Relaxed structures from a DFT study of an O vacancy holding one H in amorphous In-Ga-Zn oxide (In:Ga:Zn = 1:1:4)

They can include metastable forms and reference structures, such as a clean host or a free molecule. Learned potentials proposed many of the starting structures, and made any amorphous part.

A periodic cell (Ga12HIn12O83Zn48, charge +1), relaxed in r2SCAN:
156
Lattice="12.5053 0 0 0 12.5053 0 0 0 12.5053" pbc="T T T"
O 0.472 7.768 0.042
O 1.254 1.843 0.303
Zn 11.115 7.332 0.44
O 10.437 12.374 0.528
Ga 3.678 5.141 0.636
In 7.822 5.285 0.64
O 9.928 5.678 0.559
Zn 3.567 8.382 0.58
O 5.274 10.971 0.612
O 5.471 7.958 0.811
Zn 1.107 9.416 0.83
Zn 6.59 9.582 0.931
O 1.764 5.239 1.058
Ga 7.418 1.716 1.209
O 5.907 2.744 1.157
O 0.428 11.129 1.268
In 10.755 1.799 1.367
Zn 1.209 3.437 1.423
Zn 1.389 0.331 1.594
O 8.865 2.791 1.636
O 2.341 8.35 2.084
O 3.213 0.512 2.173
O 11.81 3.516 2.18
Zn 1.127 6.748 2.183
Zn 10.693 5.081 2.29
O 11.67 6.792 2.322
In 5.055 12.122 2.268
O 4.257 5.224 2.434
O 7.055 5.81 2.461
Zn 5.451 6.925 2.505
Zn 5.843 4.056 2.566
O 6.961 0.569 2.653
O 7.061 9.672 2.725
O 12.3 0.839 2.756
In 11.6 11.366 3.053
O 1.933 3.187 3.361
O 12.017 9.324 3.485
Zn 8.745 3.232 3.595
O 9.594 11.142 3.598
Ga 11.009 7.802 3.716
O 9.178 7.966 3.723
Zn 2.934 1.534 3.802
Ga 8.522 9.68 3.818
Zn 8.567 0.223 3.905
O 9.862 1.684 3.949
Zn 2.99 4.772 3.936
O 9.574 4.955 3.894
Zn 2.91 8.14 3.929
In 12.454 2.758 3.997
O 6.872 3.335 4.025
Zn 8.129 6.276 4.022
O 4.871 7.879 4.109
O 1.795 6.402 4.171
Zn 5.789 9.576 4.222
O 5.099 11.379 4.212
Zn 6.186 1.511 4.298
O 4.48 2.177 4.728
Zn 0.612 9.573 5.056
O 11.385 6.815 5.224
O 2.568 9.56 5.235
O 2.419 0.253 5.282
O 12.222 11.32 5.347
O 7.483 9.924 5.411
Zn 3.568 11.223 5.358
Zn 5.8 4.071 5.488
O 12.26 4.361 5.484
O 6.84 5.883 5.512
O 7.426 0.647 5.556
O 4.089 5.113 5.573
Ga 0.602 6.16 5.593
Zn 10.322 4.957 5.715
Zn 10.311 1.651 5.817
O 12.285 1.718 5.761
Zn 5.059 6.868 5.808
Ga 0.771 0.181 6.041
O 0.699 8.121 6.405
O 10.02 9.267 6.436
Zn 4.05 1.86 6.549
In 6.55 11.595 6.616
O 9.442 3.245 6.667
Zn 10.733 11.041 6.678
Zn 11.277 7.918 6.881
O 2.301 2.847 7.019
O 5.932 2.882 7.04
Ga 8.32 9.138 6.995
O 4.77 10.584 6.955
O 9.846 0.244 7.055
Zn 0.353 3.238 7.068
Zn 2.99 4.642 7.103
O 9.501 6.179 7.067
Ga 7.662 6.12 7.151
O 1.223 5.591 7.317
In 2.478 8.764 7.276
In 7.827 1.917 7.353
O 4.3 7.748 7.402
O 7.095 7.86 7.403
O 0.711 0.268 7.875
O 7.503 10.355 8.138
O 3.918 0.78 8.151
O 6.804 0.364 8.422
Zn 2.111 1.486 8.457
Zn 10.093 3.598 8.528
O 7.049 5.121 8.53
Zn 3.785 11.411 8.484
In 5.732 9.068 8.58
O 11.199 10.868 8.607
O 11.845 2.698 8.714
Zn 5.572 3.872 8.679
O 2.191 10.327 8.657
In 10.875 0.664 8.826
O 11.792 7.478 8.823
O 3.873 4.827 8.877
Ga 0.814 6.407 8.936
Zn 10.005 6.635 8.902
Zn 3.938 6.722 9.146
O 9.061 1.99 9.176
Zn 0.56 11.35 9.202
O 2.167 7.653 9.255
O 9.191 8.343 9.383
Zn 8.084 11.726 9.432
Zn 5.251 0.913 9.624
O 9.912 5.009 9.826
O 4.979 10.608 9.855
In 11.075 9.258 9.968
O 2.061 2.335 10.147
O 5.351 7.614 10.054
O 5.969 2.65 10.152
Zn 7.902 5.253 10.17
Zn 2.715 4.154 10.273
O 1.026 5.223 10.336
Zn 1.97 9.245 10.401
O 12.135 0.321 10.487
Zn 7.879 2.188 10.69
In 0.136 2.34 10.826
O 0.239 10.154 10.857
Ga 8.578 8.263 11.13
O 4.097 0.348 11.168
H 7.625 10.453 11.339
O 7.596 6.769 11.522
Ga 4.326 11.064 11.538
O 8.097 3.942 11.582
Zn 10.134 4.33 11.642
O 7.365 9.565 11.65
Zn 9.136 12.224 11.625
Ga 5.577 6.944 11.716
Zn 1.469 6.327 11.85
Zn 2.978 1.687 11.889
Zn 5.515 3.338 11.869
O 10.212 8.635 11.866
O 11.065 2.767 11.994
O 3.53 3.638 12.03
O 3.481 6.665 12.013
O 2.933 9.848 11.956
O 7.678 0.895 12.114
Zn 11.991 11.63 12.067
O 5.663 5.25 12.473

A periodic cell (Ga12HIn12O83Zn48, charge +1), relaxed in HSE06:
156
Lattice="12.5053 0 0 0 12.5053 0 0 0 12.5053" pbc="T T T"
O 0.472 7.756 0.076
O 1.253 1.835 0.305
Zn 11.108 7.338 0.455
O 10.458 12.378 0.531
Ga 3.674 5.142 0.627
In 7.816 5.335 0.624
O 9.917 5.679 0.572
Zn 3.56 8.385 0.569
O 5.272 10.987 0.6
O 5.462 7.964 0.801
Zn 1.107 9.412 0.853
Zn 6.575 9.593 0.926
O 5.928 2.748 1.148
O 1.767 5.229 1.053
Ga 7.422 1.706 1.209
O 0.425 11.125 1.279
In 10.773 1.791 1.365
Zn 1.201 3.43 1.432
Zn 1.383 0.331 1.603
O 8.889 2.732 1.651
O 2.347 8.35 2.083
O 3.21 0.526 2.173
O 11.807 3.506 2.202
Zn 1.125 6.749 2.171
In 5.034 12.132 2.245
Zn 10.693 5.078 2.298
O 11.664 6.791 2.335
O 4.259 5.221 2.418
O 7.06 5.814 2.449
Zn 5.855 4.061 2.546
Zn 5.449 6.924 2.492
O 6.935 0.565 2.648
O 7.079 9.622 2.713
O 12.287 0.832 2.763
In 11.591 11.365 3.051
O 1.927 3.182 3.372
O 12.007 9.332 3.492
Zn 8.746 3.216 3.593
O 9.587 11.134 3.561
Ga 11.015 7.803 3.724
O 9.188 7.963 3.741
Zn 2.938 1.531 3.817
Ga 8.529 9.671 3.804
Zn 8.557 0.212 3.9
Zn 2.994 4.779 3.927
O 9.569 4.942 3.901
Zn 2.915 8.139 3.927
O 9.842 1.666 3.984
In 12.46 2.761 4.006
O 6.865 3.34 4.017
Zn 8.131 6.266 4.018
O 4.872 7.873 4.103
O 5.063 11.346 4.149
O 1.791 6.4 4.171
Zn 5.8 9.573 4.199
Zn 6.196 1.514 4.299
O 4.486 2.15 4.747
Zn 0.607 9.584 5.06
O 11.394 6.816 5.227
O 2.561 9.553 5.236
O 2.399 0.237 5.274
Zn 3.564 11.218 5.33
O 7.489 9.937 5.394
O 12.214 11.324 5.351
Zn 5.814 4.072 5.494
O 12.259 4.358 5.495
O 6.85 5.883 5.525
O 7.417 0.635 5.567
O 4.094 5.106 5.57
Ga 0.603 6.16 5.59
Zn 10.321 4.951 5.718
Zn 10.308 1.649 5.836
O 12.284 1.718 5.753
Zn 5.06 6.864 5.801
Ga 0.763 0.182 6.04
O 0.697 8.133 6.409
O 10.013 9.269 6.448
Zn 4.06 1.878 6.57
In 6.558 11.595 6.629
O 9.427 3.233 6.69
Zn 10.736 11.038 6.691
Zn 11.275 7.92 6.879
O 4.779 10.608 6.929
O 2.298 2.851 7.034
Ga 8.307 9.145 6.968
O 9.851 0.24 7.075
O 5.949 2.891 7.052
Zn 0.349 3.219 7.07
Zn 2.986 4.647 7.103
O 9.505 6.172 7.076
Ga 7.669 6.128 7.159
O 1.235 5.616 7.307
In 2.473 8.769 7.268
In 7.823 1.909 7.362
O 4.298 7.772 7.393
O 7.098 7.865 7.395
O 0.71 0.271 7.87
O 7.493 10.344 8.126
O 3.916 0.782 8.162
O 6.804 0.361 8.415
Zn 2.112 1.483 8.462
Zn 10.083 3.58 8.55
O 7.051 5.149 8.544
Zn 3.797 11.406 8.465
In 5.735 9.063 8.574
O 2.191 10.334 8.633
O 11.195 10.857 8.617
O 11.836 2.681 8.723
Zn 5.585 3.893 8.684
In 10.868 0.662 8.833
O 11.797 7.48 8.822
O 3.875 4.836 8.873
Ga 0.827 6.428 8.922
Zn 10.024 6.622 8.906
Zn 3.939 6.734 9.13
O 9.052 1.973 9.187
O 2.173 7.672 9.24
Zn 0.548 11.341 9.184
O 9.205 8.326 9.401
Zn 8.089 11.721 9.417
Zn 5.25 0.927 9.625
O 9.904 5.003 9.839
O 4.972 10.592 9.843
O 5.352 7.619 10.048
In 11.072 9.251 9.966
O 2.037 2.343 10.151
O 5.973 2.661 10.153
Zn 7.91 5.258 10.183
Zn 2.705 4.158 10.263
O 1.04 5.254 10.32
Zn 1.979 9.27 10.383
O 12.118 0.313 10.482
Zn 7.872 2.196 10.703
In 0.128 2.309 10.831
O 0.234 10.142 10.845
Ga 8.589 8.272 11.137
O 4.09 0.345 11.162
H 7.63 10.455 11.338
O 7.595 6.787 11.521
Ga 4.33 11.067 11.524
O 8.092 3.952 11.607
Zn 9.14 12.223 11.648
Zn 10.125 4.323 11.66
Ga 5.566 6.956 11.71
O 7.387 9.574 11.66
Zn 2.974 1.698 11.88
Zn 5.525 3.358 11.872
Zn 1.467 6.329 11.852
O 10.22 8.641 11.868
O 2.94 9.854 11.945
O 11.098 2.786 12.016
O 3.54 3.645 12.018
O 3.481 6.665 12.013
O 7.679 0.891 12.116
Zn 11.997 11.611 12.066
O 5.667 5.269 12.466

A periodic cell (Ga12HIn12O83Zn48, charge +1), relaxed in r2SCAN:
156
Lattice="12.5053 0 0 0 12.5053 0 0 0 12.5053" pbc="T T T"
O 1.113 1.844 0.333
Zn 11.156 7.283 0.427
Ga 3.685 5.18 0.627
In 7.784 5.504 0.583
O 9.913 5.696 0.588
Zn 3.613 8.43 0.6
Zn 1.126 9.402 0.631
O 5.33 11.052 0.585
O 5.527 8.066 0.717
O 10.495 12.169 0.663
Zn 6.703 9.697 0.824
O 1.761 5.257 1.032
O 0.521 11.135 1.126
Ga 7.485 1.684 1.244
In 10.909 1.77 1.21
O 6.04 2.807 1.164
Zn 1.182 3.451 1.457
Zn 1.408 0.342 1.624
O 9.022 2.546 1.747
O 2.275 8.352 1.993
O 3.235 0.633 2.1
O 11.788 3.516 2.165
Zn 1.169 6.694 2.23
In 5.061 12.207 2.231
Zn 10.704 5.096 2.324
O 11.721 6.817 2.279
O 4.29 5.244 2.404
Zn 5.492 7.022 2.426
O 7.065 5.882 2.452
Zn 5.918 4.113 2.573
O 7.106 9.572 2.638
In 11.412 11.319 2.611
O 7 0.558 2.676
O 12.246 0.78 2.704
O 1.844 3.182 3.387
O 11.981 9.424 3.413
Zn 8.855 3.197 3.643
O 9.568 11.184 3.57
Ga 11.033 7.862 3.657
O 9.213 8.016 3.68
Zn 2.924 1.584 3.792
Ga 8.496 9.713 3.842
Zn 2.982 4.737 3.889
O 9.568 4.983 3.899
Zn 2.883 8.202 3.854
Zn 8.737 0.333 4.021
In 12.282 2.644 4.014
O 6.958 3.357 4.02
Zn 8.167 6.349 4.014
O 4.833 7.936 4.005
O 1.823 6.414 4.135
Zn 5.814 9.619 4.127
O 5.065 11.393 4.116
Zn 6.233 1.524 4.261
O 10.031 1.783 4.277
O 4.528 2.222 4.653
Zn 0.595 9.676 4.985
O 11.379 6.843 5.152
O 2.568 9.592 5.185
O 2.486 0.283 5.25
O 7.4 9.962 5.326
Zn 3.603 11.234 5.309
Zn 5.827 4.122 5.419
O 12.243 4.378 5.42
O 4.112 5.129 5.487
O 6.848 5.962 5.493
Ga 0.588 6.165 5.522
O 7.478 0.718 5.574
O 12.29 11.296 5.609
Zn 10.319 4.946 5.733
Zn 5.037 6.889 5.66
O 12.394 1.712 5.866
Ga 0.879 0.169 6.12
Zn 10.462 1.574 6.194
O 0.674 8.143 6.308
Zn 4.1 1.901 6.479
O 9.95 9.283 6.561
In 6.779 11.518 6.557
O 9.504 3.28 6.74
Zn 11.277 7.955 6.804
Zn 10.786 11.027 6.791
O 4.885 10.66 6.947
O 2.412 2.904 6.986
O 5.925 2.984 7.01
Zn 0.464 3.348 7.003
Zn 3.074 4.7 7.062
Ga 7.651 6.187 7.141
O 9.499 6.224 7.058
O 1.292 5.62 7.225
In 2.431 8.746 7.201
O 9.8 0.137 7.29
In 7.816 2.092 7.272
O 4.281 7.73 7.279
O 7.17 7.92 7.511
Ga 8.608 9.03 7.73
O 1.138 0.174 7.919
O 4.036 0.873 8.136
O 6.726 0.479 8.334
O 7.484 10.391 8.306
In 5.614 9.098 8.353
Zn 3.783 11.525 8.362
Zn 2.231 1.623 8.465
O 7.029 5.193 8.535
Zn 10.159 3.474 8.626
O 2.394 10.274 8.621
O 12.024 3.111 8.664
Zn 5.589 3.911 8.691
O 11.175 10.645 8.743
H 7.531 0.238 8.821
O 11.839 7.393 8.783
O 3.882 4.848 8.886
Ga 0.867 6.331 8.885
Zn 10.095 6.526 8.878
Zn 3.947 6.741 9.081
O 8.911 2.021 9.186
O 2.17 7.64 9.176
Zn 0.461 11.458 9.158
O 9.287 8.339 9.394
In 9.974 12.448 9.412
Zn 5.126 1.041 9.724
O 9.872 4.983 9.881
O 5.232 10.816 9.927
O 5.233 7.814 10.004
In 11.386 9.044 10.108
O 2.038 2.339 10.199
O 5.973 2.698 10.186
Zn 7.913 5.273 10.166
Zn 7.185 11.028 10.152
Zn 2.729 4.146 10.296
O 1.082 5.23 10.33
Zn 2.122 9.268 10.304
O 11.909 0.32 10.388
In 0.009 2.33 10.544
Zn 7.88 2.227 10.784
O 0.435 10.254 10.799
O 4.006 0.415 11.224
Ga 8.613 8.442 11.16
O 7.582 6.942 11.442
Ga 5.531 7.046 11.626
Ga 4.324 11.151 11.56
O 8.062 4.006 11.655
Zn 10.105 4.326 11.708
O 7.799 10.014 11.719
Zn 1.49 6.358 11.829
O 11.004 2.712 11.857
Zn 5.549 3.401 11.912
O 10.285 8.613 11.865
O 3.025 9.851 11.901
Zn 8.994 11.905 11.929
Zn 2.855 1.733 11.974
O 3.486 6.715 12.017
Zn 12.097 11.712 11.975
O 7.704 0.835 12.133
O 3.56 3.651 12.061
O 0.399 7.843 12.23
O 5.676 5.354 12.396

A periodic cell (Ga12HIn12O83Zn48, charge +1), relaxed in HSE06:
156
Lattice="12.5053 0 0 0 12.5053 0 0 0 12.5053" pbc="T T T"
O 1.138 1.825 0.375
Zn 11.154 7.287 0.431
Ga 3.679 5.182 0.615
In 7.793 5.515 0.57
O 9.913 5.697 0.591
Zn 3.607 8.434 0.57
O 5.322 11.06 0.588
O 5.519 8.068 0.706
Zn 1.132 9.403 0.655
O 10.5 12.177 0.665
Zn 6.691 9.698 0.817
O 1.764 5.252 1.03
O 0.51 11.132 1.126
Ga 7.48 1.678 1.246
In 10.92 1.773 1.213
O 6.055 2.814 1.152
Zn 1.181 3.444 1.472
Zn 1.41 0.331 1.645
O 9.03 2.506 1.754
O 2.295 8.354 1.99
O 3.231 0.582 2.167
O 11.786 3.509 2.185
Zn 1.171 6.705 2.217
In 5.054 12.187 2.243
Zn 10.714 5.103 2.327
O 11.719 6.828 2.288
O 4.292 5.24 2.385
O 7.076 5.882 2.431
Zn 5.493 7.011 2.408
Zn 5.929 4.117 2.555
O 7.119 9.561 2.627
In 11.401 11.323 2.589
O 6.97 0.559 2.671
O 12.227 0.773 2.709
O 1.843 3.171 3.404
O 11.969 9.444 3.421
O 9.565 11.183 3.542
Zn 8.855 3.193 3.639
Ga 11.038 7.872 3.662
O 9.222 8.018 3.684
Zn 2.932 1.579 3.825
Zn 2.9 8.198 3.849
Ga 8.502 9.712 3.827
Zn 2.984 4.742 3.879
O 9.569 4.978 3.896
Zn 8.736 0.325 4.023
In 12.285 2.64 4.015
O 6.952 3.357 4.011
Zn 8.17 6.342 4.004
O 4.847 7.921 3.999
O 1.822 6.414 4.128
Zn 5.834 9.605 4.12
O 5.057 11.36 4.105
Zn 6.242 1.526 4.269
O 10.018 1.775 4.286
O 4.537 2.205 4.682
Zn 0.599 9.69 4.987
O 11.394 6.856 5.153
O 2.572 9.588 5.177
O 2.489 0.284 5.302
O 7.418 9.972 5.312
Zn 3.598 11.231 5.294
Zn 5.829 4.105 5.427
O 12.244 4.38 5.418
O 4.113 5.117 5.486
O 6.856 5.949 5.497
Ga 0.592 6.166 5.514
O 7.47 0.697 5.584
Zn 10.322 4.94 5.726
Zn 5.041 6.871 5.652
O 12.309 11.294 5.654
O 12.392 1.713 5.853
Ga 0.877 0.18 6.151
Zn 10.46 1.579 6.197
O 0.692 8.151 6.309
Zn 4.092 1.9 6.505
O 9.957 9.278 6.576
In 6.796 11.497 6.562
O 9.474 3.266 6.736
Zn 11.3 7.967 6.8
Zn 10.779 11.03 6.796
O 2.408 2.907 7.017
O 5.939 2.981 7.025
Zn 0.461 3.344 6.998
O 4.915 10.64 6.954
Zn 3.068 4.702 7.064
Ga 7.661 6.175 7.138
O 9.504 6.205 7.061
O 1.293 5.636 7.216
In 2.441 8.765 7.19
O 9.791 0.137 7.293
In 7.809 2.069 7.272
O 4.279 7.738 7.269
O 7.182 7.91 7.49
Ga 8.616 9.013 7.732
O 1.072 0.226 7.951
O 4.03 0.86 8.158
O 6.73 0.459 8.336
In 5.633 9.069 8.332
O 7.481 10.364 8.301
Zn 3.844 11.498 8.387
Zn 2.242 1.611 8.486
O 7.032 5.212 8.544
O 11.991 3.126 8.647
Zn 10.122 3.479 8.616
O 2.386 10.301 8.586
Zn 5.599 3.928 8.694
H 7.534 0.251 8.827
O 11.844 7.41 8.785
O 11.149 10.644 8.752
O 3.883 4.858 8.883
Ga 0.881 6.365 8.867
Zn 10.116 6.519 8.869
Zn 3.942 6.755 9.076
O 8.893 2.012 9.182
O 2.178 7.67 9.159
Zn 0.429 11.466 9.155
O 9.282 8.325 9.393
In 9.941 12.429 9.404
Zn 5.124 1.056 9.735
O 9.867 4.988 9.881
O 5.229 10.815 9.936
O 5.251 7.808 9.992
In 11.369 9.052 10.093
Zn 7.185 11.016 10.142
O 1.988 2.356 10.207
O 5.974 2.707 10.188
Zn 7.918 5.283 10.174
Zn 2.709 4.154 10.282
O 1.091 5.27 10.307
Zn 2.119 9.31 10.278
O 11.859 0.319 10.392
In 12.468 2.313 10.49
Zn 7.872 2.227 10.786
O 0.416 10.246 10.783
O 3.994 0.422 11.226
Ga 8.619 8.445 11.158
O 7.59 6.952 11.448
Ga 5.535 7.05 11.621
Ga 4.322 11.165 11.565
O 8.072 4.011 11.662
Zn 10.108 4.325 11.705
O 7.803 10.009 11.716
Zn 1.489 6.359 11.828
O 10.294 8.611 11.845
O 11.062 2.744 11.886
Zn 5.546 3.418 11.912
O 3.023 9.866 11.886
Zn 2.833 1.751 11.954
O 3.563 3.664 12.042
O 3.492 6.712 12.007
Zn 12.091 11.706 11.972
Zn 8.988 11.908 11.95
O 7.7 0.836 12.137
O 0.409 7.835 12.276
O 5.689 5.367 12.386

A periodic cell (Ga12HIn12O83Zn48, charge +1), relaxed in r2SCAN:
156
Lattice="12.5053 0 0 0 12.5053 0 0 0 12.5053" pbc="T T T"
Zn 8.908 11.818 0.017
Zn 11.04 7.327 0.308
O 1.27 1.87 0.369
O 9.93 5.678 0.543
Ga 3.662 5.193 0.638
In 7.825 5.562 0.558
Zn 3.603 8.443 0.599
Zn 6.715 9.768 0.647
O 5.249 11.038 0.611
O 5.547 8.127 0.677
Zn 1.078 9.383 0.723
O 10.542 12.229 0.866
O 1.745 5.254 1.05
Ga 7.46 1.797 1.238
O 5.936 2.786 1.191
O 0.532 11.145 1.213
In 10.825 1.818 1.469
Zn 1.213 3.462 1.472
Zn 1.467 0.346 1.647
O 8.948 2.776 1.676
O 2.283 8.337 2.017
Zn 1.131 6.705 2.223
O 11.696 6.833 2.223
O 3.272 0.493 2.266
O 11.845 3.56 2.268
Zn 10.701 5.118 2.285
Zn 5.467 6.96 2.327
In 5.136 12.155 2.304
O 4.281 5.247 2.413
O 7.075 5.869 2.442
O 7.149 9.787 2.482
Zn 5.909 4.122 2.583
O 7.011 0.613 2.694
O 12.364 0.847 2.799
In 11.533 11.382 2.853
O 1.991 3.192 3.396
O 12.012 9.39 3.431
Zn 8.793 3.253 3.612
Ga 11.039 7.837 3.625
O 9.213 7.961 3.552
O 9.598 11.132 3.615
Ga 8.523 9.653 3.72
Zn 2.973 1.538 3.875
Zn 3.06 4.777 3.936
O 9.596 4.981 3.904
Zn 2.877 8.152 3.867
Zn 5.832 9.46 3.906
Zn 8.615 0.221 3.954
O 9.882 1.684 3.992
O 6.915 3.363 4.044
Zn 8.164 6.317 4.009
O 4.83 7.835 3.958
In 0.016 2.778 4.06
O 1.821 6.386 4.167
O 5.145 11.285 4.227
Zn 6.284 1.546 4.38
O 4.544 2.108 4.794
Zn 0.555 9.618 5.047
O 11.395 6.848 5.139
O 2.532 9.556 5.167
O 7.383 9.668 5.18
O 2.43 0.241 5.34
Zn 3.541 11.195 5.302
O 12.264 4.389 5.512
O 6.893 5.906 5.514
O 12.214 11.321 5.471
O 7.416 0.521 5.638
Zn 5.944 4.037 5.6
O 4.19 5.048 5.551
Ga 0.601 6.19 5.582
Zn 10.313 4.934 5.742
Zn 5.088 6.845 5.674
O 12.313 1.738 5.814
Zn 10.337 1.731 5.857
Ga 0.772 0.181 6.091
In 6.526 11.244 6.194
O 0.681 8.129 6.38
O 9.98 9.317 6.471
Zn 4.117 1.824 6.601
O 9.449 3.261 6.718
Zn 10.706 11.075 6.736
Zn 11.227 7.913 6.817
O 2.317 2.817 7.002
Zn 3.019 4.601 7.033
O 4.716 10.538 6.97
O 9.838 0.316 7.095
O 6.098 2.745 7.095
Zn 0.378 3.286 7.107
Ga 7.714 6.182 7.148
O 9.567 6.221 7.096
In 2.486 8.787 7.211
O 1.273 5.587 7.285
O 4.297 7.705 7.265
In 7.909 1.573 7.543
O 7.179 7.907 7.455
Ga 8.548 9.116 7.554
O 0.707 0.305 7.941
O 7.407 10.505 8.013
O 3.942 0.815 8.224
Zn 2.12 1.529 8.493
Zn 10.082 3.608 8.549
O 7.022 5.226 8.526
In 5.678 9.001 8.476
Zn 3.853 11.443 8.494
Zn 5.661 3.859 8.635
O 2.259 10.343 8.633
O 11.163 10.928 8.706
In 10.945 0.704 8.848
O 11.888 2.762 8.758
O 3.907 4.753 8.803
O 11.828 7.454 8.806
Ga 0.85 6.396 8.905
Zn 3.903 6.638 8.97
Zn 10.072 6.601 8.967
O 6.944 0.489 9.188
O 2.184 7.666 9.157
O 9.337 8.455 9.188
Zn 0.594 11.351 9.2
O 9.196 1.976 9.28
Zn 5.144 1.066 9.764
O 9.868 4.995 9.886
O 5.081 10.686 9.923
Zn 7.073 11.22 9.911
O 5.083 7.672 9.996
H 7.071 9.06 10.024
In 11.221 9.212 10.001
O 2.067 2.374 10.187
O 5.939 2.78 10.217
Zn 7.87 5.253 10.178
Zn 2.781 4.175 10.265
O 1.091 5.238 10.319
Zn 2.05 9.214 10.346
O 12.11 0.386 10.575
Zn 7.774 1.941 10.614
O 0.34 10.208 10.833
In 0.143 2.414 10.86
Ga 8.388 8.617 10.897
O 3.999 0.393 11.222
O 7.565 6.966 11.417
O 7.983 3.981 11.647
Ga 5.538 7.043 11.616
Ga 4.256 11.13 11.576
Zn 9.986 4.189 11.698
O 10.092 8.613 11.701
O 7.914 10.431 11.663
Zn 5.637 3.502 11.927
Zn 1.452 6.363 11.852
O 2.938 9.854 11.925
Zn 2.984 1.795 11.956
O 3.59 3.702 12.033
O 11.114 2.779 12.106
O 3.445 6.73 12.068
Zn 12.099 11.711 12.084
O 7.805 0.849 12.222
O 0.358 7.833 12.313
O 5.667 5.41 12.492

A periodic cell (Ga12HIn12O83Zn48, charge +1), relaxed in HSE06:
156
Lattice="12.5053 0 0 0 12.5053 0 0 0 12.5053" pbc="T T T"
Zn 8.899 11.812 0.013
Zn 11.04 7.339 0.316
O 1.273 1.868 0.375
Ga 3.664 5.194 0.626
In 7.827 5.604 0.554
O 9.925 5.694 0.561
Zn 3.59 8.44 0.577
Zn 6.69 9.77 0.646
O 5.237 11.053 0.616
O 5.527 8.127 0.671
Zn 1.089 9.381 0.727
O 10.546 12.225 0.838
O 1.75 5.246 1.044
Ga 7.459 1.783 1.247
O 5.952 2.786 1.183
O 0.528 11.142 1.193
In 10.841 1.816 1.445
Zn 1.206 3.458 1.485
Zn 1.458 0.345 1.652
O 8.966 2.718 1.69
O 2.288 8.335 2.012
Zn 1.137 6.703 2.214
O 11.701 6.841 2.233
O 3.258 0.483 2.289
O 11.839 3.551 2.284
Zn 10.708 5.125 2.297
Zn 5.465 6.951 2.318
In 5.113 12.16 2.306
O 4.281 5.237 2.397
O 7.08 5.873 2.432
O 7.154 9.735 2.467
Zn 5.92 4.122 2.566
O 6.985 0.605 2.696
O 12.328 0.831 2.783
In 11.498 11.374 2.773
O 1.976 3.18 3.413
O 11.993 9.419 3.432
Zn 8.795 3.242 3.613
Ga 11.049 7.849 3.627
O 9.226 7.961 3.558
O 9.582 11.13 3.556
Ga 8.522 9.645 3.697
Zn 2.971 1.531 3.9
Zn 3.061 4.775 3.926
O 9.593 4.971 3.909
Zn 2.883 8.148 3.86
Zn 5.836 9.457 3.893
Zn 8.613 0.215 3.957
O 9.861 1.678 4.035
O 6.91 3.36 4.037
Zn 8.168 6.312 4.005
O 4.832 7.828 3.952
In 0.006 2.776 4.064
O 1.82 6.38 4.162
O 5.134 11.271 4.204
Zn 6.293 1.543 4.392
O 4.55 2.079 4.813
Zn 0.555 9.641 5.042
O 11.405 6.855 5.133
O 2.53 9.549 5.16
O 7.387 9.679 5.154
Zn 3.539 11.188 5.286
O 2.419 0.228 5.354
O 12.262 4.386 5.516
O 4.191 5.036 5.547
O 6.901 5.904 5.525
Zn 5.955 4.033 5.602
Ga 0.601 6.19 5.574
O 12.225 11.306 5.552
O 7.408 0.503 5.657
Zn 10.309 4.921 5.748
Zn 5.087 6.833 5.665
O 12.317 1.735 5.804
Zn 10.338 1.73 5.884
Ga 0.772 0.182 6.113
In 6.535 11.224 6.185
O 0.685 8.132 6.371
O 9.974 9.32 6.503
Zn 4.122 1.833 6.622
O 9.451 3.26 6.739
Zn 11.233 7.921 6.803
Zn 10.701 11.075 6.769
O 2.318 2.822 7.024
Zn 3.019 4.606 7.039
O 4.736 10.539 6.961
O 9.833 0.32 7.122
O 6.115 2.749 7.107
Zn 0.377 3.272 7.105
O 9.566 6.221 7.095
Ga 7.717 6.187 7.154
In 2.482 8.783 7.193
O 1.28 5.606 7.272
O 4.293 7.718 7.254
O 7.18 7.911 7.452
In 7.904 1.557 7.554
Ga 8.552 9.107 7.585
O 0.702 0.323 7.959
O 7.405 10.497 7.999
O 3.942 0.811 8.238
Zn 2.129 1.53 8.51
O 7.037 5.239 8.539
In 5.678 8.996 8.461
Zn 3.863 11.435 8.478
Zn 10.072 3.597 8.573
Zn 5.68 3.87 8.648
O 2.255 10.345 8.595
O 11.142 10.931 8.737
O 11.881 2.757 8.766
O 3.919 4.766 8.801
O 11.836 7.463 8.806
In 10.937 0.71 8.858
Ga 0.862 6.415 8.888
Zn 10.095 6.592 8.955
Zn 3.907 6.654 8.962
O 2.191 7.682 9.139
O 6.944 0.476 9.191
O 9.339 8.442 9.203
Zn 0.58 11.334 9.163
O 9.187 1.962 9.286
Zn 5.146 1.069 9.771
O 9.867 5.002 9.895
O 5.067 10.682 9.923
Zn 7.058 11.196 9.896
O 5.101 7.675 9.986
H 7.079 9.077 10.003
In 11.22 9.206 9.997
O 2.048 2.39 10.198
O 5.957 2.779 10.222
Zn 7.881 5.268 10.194
Zn 2.779 4.184 10.257
O 1.105 5.266 10.299
Zn 2.061 9.239 10.321
O 12.079 0.399 10.579
Zn 7.764 1.904 10.611
O 0.34 10.2 10.804
In 0.133 2.402 10.856
Ga 8.398 8.63 10.905
O 3.994 0.398 11.228
O 7.566 6.998 11.43
Ga 5.536 7.055 11.612
Ga 4.254 11.14 11.576
O 7.983 4.016 11.678
Zn 9.981 4.204 11.717
O 10.105 8.633 11.698
O 7.909 10.414 11.674
Zn 5.662 3.523 11.928
Zn 1.449 6.361 11.851
O 2.939 9.862 11.912
Zn 2.981 1.814 11.952
O 3.609 3.711 12.019
O 11.142 2.814 12.117
O 3.443 6.726 12.057
Zn 12.105 11.694 12.056
O 7.805 0.843 12.231
O 0.361 7.828 12.33
O 5.673 5.43 12.486
